Relaxed surfaces of Se10Y11SrZn2 (P4/nmm)

Miller indices refer to the conventional cell with roughly a = 5.8 Å, c = 34.9 Å. A slab's termination, or an adsorbate's site, needn't be the most stable one. Unless it was free, the lattice is the bulk crystal's, which may come from another functional.

A (001) slab with Se2Sr2 beyond the crystal's formula (Se22Sr4Y22Zn4), relaxed in r2SCAN:
52
Lattice="5.819 0 0 0 5.819 0 0 0 50.2929" pbc="T T F"
Se 0 0 7.689
Sr 2.91 0 7.736
Sr 0 2.91 7.73
Se 2.91 2.91 7.689
Y 0 0 10.721
Se 2.91 0 10.719
Se 0 2.91 10.738
Y 2.91 2.91 10.721
Se 0 0 13.556
Y 2.91 0 13.616
Se 2.91 2.91 13.556
Y 0 2.91 13.655
Y 0 0 16.461
Se 2.91 0 16.492
Zn 0 2.91 16.492
Y 2.91 2.91 16.461
Y 0 2.91 19.343
Se 0 0 19.355
Y 2.91 0 19.423
Se 2.91 2.91 19.355
Y 0 0 22.253
Zn 2.91 0 22.26
Se 0 2.91 22.258
Y 2.91 2.91 22.253
Se 0 0 25.146
Y 2.91 0 25.11
Se 2.91 2.91 25.146
Y 0 2.91 25.183
Y 0 0 28.04
Se 2.91 0 28.035
Zn 0 2.91 28.033
Y 2.91 2.91 28.04
Se 0 0 30.938
Y 2.91 0 30.95
Y 0 2.91 30.87
Se 2.91 2.91 30.938
Y 0 0 33.832
Zn 2.91 0 33.801
Se 0 2.91 33.801
Y 2.91 2.91 33.832
Y 2.91 0 36.637
Se 0 0 36.737
Y 0 2.91 36.677
Se 2.91 2.91 36.737
Y 0 0 39.572
Se 2.91 0 39.555
Se 0 2.91 39.574
Y 2.91 2.91 39.572
Se 0 0 42.604
Sr 2.91 0 42.563
Sr 0 2.91 42.557
Se 2.91 2.91 42.604

A (001) slab with Se2Sr4 beyond the crystal's formula (Se42Sr8Y44Zn8), relaxed in r2SCAN:
102
Lattice="8.2293 0 0 0 8.2293 0 0 0 50.2929" pbc="T T F"
Se 0 0 7.686
Se 4.115 0 7.748
Sr 1.99 2.124 7.716
Sr 6.238 2.124 7.719
Se 4.115 4.115 7.686
Sr 1.991 6.106 7.719
Sr 6.239 6.105 7.716
Y 0 0 10.72
Y 4.115 0 10.705
Se 2.057 2.057 10.741
Se 6.171 2.056 10.721
Y 4.115 4.115 10.72
Se 2.058 6.173 10.721
Se 6.172 6.172 10.741
Y 0 4.115 10.772
Se 0 0 13.558
Se 4.115 0 13.559
Y 6.174 2.06 13.613
Se 0 4.115 13.58
Se 4.115 4.115 13.558
Y 2.055 6.17 13.613
Y 2.059 2.056 13.651
Y 6.17 6.174 13.651
Y 0 0 16.464
Y 4.115 0 16.459
Zn 2.057 2.058 16.496
Se 6.171 2.056 16.492
Y 0 4.115 16.476
Y 4.115 4.115 16.464
Se 2.059 6.173 16.492
Zn 6.172 6.172 16.496
Y 2.058 2.057 19.346
Y 6.172 6.172 19.346
Se 0 0 19.357
Se 4.115 0 19.355
Y 6.172 2.057 19.419
Se 0 4.115 19.363
Se 4.115 4.115 19.357
Y 2.057 6.172 19.419
Y 0 0 22.252
Y 4.115 0 22.251
Se 2.057 2.057 22.26
Zn 6.172 2.057 22.26
Y 0 4.115 22.255
Y 4.115 4.115 22.251
Zn 2.057 6.172 22.26
Se 6.172 6.172 22.26
Se 0 0 25.147
Se 4.115 0 25.146
Y 6.172 2.057 25.112
Se 0 4.115 25.148
Se 4.115 4.115 25.145
Y 2.057 6.172 25.112
Y 2.057 2.057 25.181
Y 6.172 6.172 25.181
Y 0 0 28.042
Y 4.115 0 28.041
Zn 2.057 2.057 28.033
Se 6.172 2.057 28.033
Y 0 4.115 28.042
Y 4.115 4.115 28.038
Se 2.057 6.172 28.033
Zn 6.172 6.172 28.033
Se 0 0 30.938
Se 4.115 0 30.936
Y 2.057 2.057 30.874
Y 6.172 2.057 30.947
Se 0 4.115 30.936
Se 4.115 4.115 30.93
Y 2.057 6.172 30.947
Y 6.172 6.172 30.874
Y 0 0 33.834
Y 4.115 0 33.829
Se 2.056 2.056 33.801
Zn 6.172 2.058 33.797
Y 0 4.115 33.829
Y 4.115 4.115 33.817
Zn 2.058 6.172 33.797
Se 6.173 6.173 33.801
Y 6.174 2.056 36.642
Y 2.056 6.174 36.642
Se 0 0 36.734
Se 4.115 0 36.735
Y 2.06 2.06 36.68
Se 0 4.115 36.735
Se 4.115 4.115 36.712
Y 6.17 6.17 36.68
Y 4.115 4.115 39.521
Y 0 0 39.588
Y 4.115 0 39.572
Se 2.056 2.056 39.572
Se 6.172 2.057 39.551
Y 0 4.115 39.572
Se 2.057 6.172 39.551
Se 6.173 6.173 39.572
Se 0 0 42.545
Se 4.115 0 42.607
Sr 2.124 2.124 42.574
Sr 6.105 2.124 42.577
Se 0 4.115 42.607
Sr 2.124 6.105 42.577
Sr 6.106 6.106 42.574

A (001) slab with Se2Y2 beyond the crystal's formula (Se22Sr2Y24Zn4), relaxed in r2SCAN:
52
Lattice="5.819 0 0 0 5.819 0 0 0 50.3524" pbc="T T F"
Se 0 0 7.509
Se 2.91 2.91 7.509
Y 0 2.91 7.922
Y 2.91 0 7.955
Y 0 0 10.586
Zn 0 2.91 10.636
Y 2.91 2.91 10.586
Se 2.91 0 10.707
Se 0 0 13.506
Y 0 2.91 13.48
Se 2.91 2.91 13.506
Y 2.91 0 13.551
Y 0 0 16.409
Zn 2.91 0 16.398
Se 0 2.91 16.376
Y 2.91 2.91 16.409
Y 2.91 0 19.215
Y 0 2.91 19.243
Se 0 0 19.331
Se 2.91 2.91 19.331
Se 2.91 0 22.132
Se 0 2.91 22.145
Y 0 0 22.167
Y 2.91 2.91 22.167
Se 0 0 25.176
Sr 2.91 0 25.182
Sr 0 2.91 25.171
Se 2.91 2.91 25.176
Y 0 0 28.185
Se 2.91 0 28.207
Se 0 2.91 28.22
Y 2.91 2.91 28.185
Se 0 0 31.021
Se 2.91 2.91 31.021
Y 2.91 0 31.109
Y 0 2.91 31.137
Y 0 0 33.944
Y 2.91 2.91 33.944
Se 2.91 0 33.976
Zn 0 2.91 33.954
Se 0 0 36.847
Y 0 2.91 36.802
Se 2.91 2.91 36.847
Y 2.91 0 36.872
Se 0 2.91 39.646
Zn 2.91 0 39.716
Y 0 0 39.767
Y 2.91 2.91 39.767
Y 2.91 0 42.431
Y 0 2.91 42.397
Se 0 0 42.843
Se 2.91 2.91 42.843

A (001) slab with Se8Y10Zn2 beyond the crystal's formula (Se28Sr2Y32Zn6), relaxed in r2SCAN:
68
Lattice="5.819 0 0 0 5.819 0 0 0 61.8803" pbc="T T F"
Se 0 0 7.489
Se 2.91 2.91 7.489
Y 2.91 0 7.905
Y 0 2.91 7.939
Y 0 0 10.562
Zn 2.91 0 10.622
Y 2.91 2.91 10.562
Se 0 2.91 10.691
Se 0 0 13.481
Y 2.91 0 13.481
Y 0 2.91 13.548
Se 2.91 2.91 13.481
Y 0 0 16.385
Se 2.91 0 16.381
Zn 0 2.91 16.395
Y 2.91 2.91 16.385
Y 0 2.91 19.227
Se 0 0 19.287
Y 2.91 0 19.295
Se 2.91 2.91 19.287
Zn 2.91 0 22.149
Se 0 2.91 22.147
Y 0 0 22.18
Y 2.91 2.91 22.18
Y 2.91 0 24.973
Y 0 2.91 25.019
Se 0 0 25.096
Se 2.91 2.91 25.096
Y 0 0 27.935
Se 2.91 0 27.893
Se 0 2.91 27.914
Y 2.91 2.91 27.935
Se 0 0 30.94
Sr 2.91 0 30.941
Sr 0 2.91 30.939
Se 2.91 2.91 30.94
Y 0 0 33.945
Y 2.91 2.91 33.945
Se 2.91 0 33.967
Se 0 2.91 33.987
Se 0 0 36.784
Se 2.91 2.91 36.784
Y 2.91 0 36.861
Y 0 2.91 36.907
Y 0 0 39.701
Se 2.91 0 39.733
Zn 0 2.91 39.732
Y 2.91 2.91 39.701
Se 0 0 42.593
Y 0 2.91 42.585
Se 2.91 2.91 42.593
Y 2.91 0 42.653
Y 0 0 45.495
Zn 2.91 0 45.486
Se 0 2.91 45.499
Y 2.91 2.91 45.495
Y 2.91 0 48.332
Se 0 0 48.399
Y 0 2.91 48.399
Se 2.91 2.91 48.399
Se 2.91 0 51.189
Y 0 0 51.319
Zn 0 2.91 51.259
Y 2.91 2.91 51.319
Y 2.91 0 53.941
Y 0 2.91 53.976
Se 0 0 54.391
Se 2.91 2.91 54.391

A (001) slab with Se18Y22Zn4 beyond the crystal's formula (Se38Sr2Y44Zn8), relaxed in r2SCAN:
92
Lattice="5.819 0 0 0 5.819 0 0 0 79.1554" pbc="T T F"
Se 2.91 0 7.512
Se 0 2.91 7.56
Y 0 0 7.899
Y 2.91 2.91 7.899
Y 2.91 0 10.519
Se 0 0 10.623
Y 0 2.91 10.559
Se 2.91 2.91 10.623
Y 0 0 13.465
Se 2.91 0 13.458
Zn 0 2.91 13.456
Y 2.91 2.91 13.465
Se 0 0 16.35
Y 0 2.91 16.317
Se 2.91 2.91 16.35
Y 2.91 0 16.401
Y 0 0 19.242
Zn 2.91 0 19.246
Se 0 2.91 19.24
Y 2.91 2.91 19.242
Se 0 0 22.135
Y 2.91 0 22.095
Se 2.91 2.91 22.135
Y 0 2.91 22.166
Y 0 0 25.028
Se 2.91 0 25.021
Zn 0 2.91 25.018
Y 2.91 2.91 25.028
Se 0 0 27.924
Y 2.91 0 27.935
Y 0 2.91 27.859
Se 2.91 2.91 27.924
Y 0 0 30.817
Zn 2.91 0 30.787
Se 0 2.91 30.782
Y 2.91 2.91 30.817
Y 2.91 0 33.613
Se 0 0 33.732
Y 0 2.91 33.652
Se 2.91 2.91 33.732
Se 2.91 0 36.532
Se 0 2.91 36.55
Y 0 0 36.571
Y 2.91 2.91 36.571
Se 0 0 39.578
Sr 2.91 0 39.58
Sr 0 2.91 39.576
Se 2.91 2.91 39.578
Y 0 0 42.585
Se 2.91 0 42.606
Se 0 2.91 42.624
Y 2.91 2.91 42.585
Se 0 0 45.423
Se 2.91 2.91 45.423
Y 2.91 0 45.503
Y 0 2.91 45.543
Y 0 0 48.338
Y 2.91 2.91 48.338
Se 2.91 0 48.373
Zn 0 2.91 48.369
Se 0 0 51.232
Y 0 2.91 51.22
Se 2.91 2.91 51.232
Y 2.91 0 51.297
Y 0 0 54.127
Zn 2.91 0 54.137
Se 0 2.91 54.134
Y 2.91 2.91 54.127
Se 0 0 57.02
Y 2.91 0 56.989
Se 2.91 2.91 57.02
Y 0 2.91 57.06
Y 0 0 59.913
Se 2.91 0 59.915
Zn 0 2.91 59.91
Y 2.91 2.91 59.913
Se 0 0 62.805
Y 2.91 0 62.838
Y 0 2.91 62.754
Se 2.91 2.91 62.805
Y 0 0 65.69
Zn 2.91 0 65.7
Se 0 2.91 65.697
Y 2.91 2.91 65.69
Se 0 0 68.532
Se 2.91 2.91 68.532
Y 2.91 0 68.596
Y 0 2.91 68.637
Y 0 0 71.257
Y 2.91 2.91 71.257
Se 2.91 0 71.595
Se 0 2.91 71.644

A (001) slab with Se14Y18Zn4 beyond the crystal's formula (Se34Sr2Y40Zn8), relaxed in r2SCAN:
84
Lattice="5.819 0 0 0 5.819 0 0 0 73.4816" pbc="T T F"
Se 0 0 7.509
Se 2.91 2.91 7.509
Y 0 2.91 7.93
Y 2.91 0 7.963
Y 0 0 10.583
Zn 0 2.91 10.647
Y 2.91 2.91 10.583
Se 2.91 0 10.716
Se 0 0 13.501
Y 0 2.91 13.505
Se 2.91 2.91 13.501
Y 2.91 0 13.571
Y 0 0 16.402
Zn 2.91 0 16.421
Se 0 2.91 16.404
Y 2.91 2.91 16.402
Se 0 0 19.299
Y 2.91 0 19.265
Y 0 2.91 19.328
Se 2.91 2.91 19.299
Y 0 0 22.191
Se 2.91 0 22.186
Zn 0 2.91 22.182
Y 2.91 2.91 22.191
Y 0 2.91 25.023
Se 0 0 25.087
Y 2.91 0 25.1
Se 2.91 2.91 25.087
Se 0 2.91 27.946
Y 0 0 27.981
Zn 2.91 0 27.951
Y 2.91 2.91 27.981
Y 2.91 0 30.776
Y 0 2.91 30.816
Se 0 0 30.896
Se 2.91 2.91 30.896
Y 0 0 33.735
Se 2.91 0 33.694
Se 0 2.91 33.713
Y 2.91 2.91 33.735
Se 0 0 36.741
Sr 2.91 0 36.743
Sr 0 2.91 36.739
Se 2.91 2.91 36.741
Y 0 0 39.747
Y 2.91 2.91 39.747
Se 2.91 0 39.769
Se 0 2.91 39.787
Se 0 0 42.586
Se 2.91 2.91 42.586
Y 2.91 0 42.666
Y 0 2.91 42.705
Y 0 0 45.501
Se 2.91 0 45.536
Zn 0 2.91 45.531
Y 2.91 2.91 45.501
Se 0 0 48.395
Y 0 2.91 48.381
Se 2.91 2.91 48.395
Y 2.91 0 48.459
Y 0 0 51.29
Zn 2.91 0 51.299
Se 0 2.91 51.296
Y 2.91 2.91 51.29
Se 0 0 54.183
Y 2.91 0 54.154
Y 0 2.91 54.217
Se 2.91 2.91 54.183
Y 0 0 57.079
Se 2.91 0 57.077
Zn 0 2.91 57.061
Y 2.91 2.91 57.079
Y 0 2.91 59.911
Se 0 0 59.981
Y 2.91 0 59.976
Se 2.91 2.91 59.981
Zn 2.91 0 62.835
Se 0 2.91 62.766
Y 0 0 62.899
Y 2.91 2.91 62.899
Y 0 2.91 65.519
Y 2.91 0 65.552
Se 0 0 65.973
Se 2.91 2.91 65.973
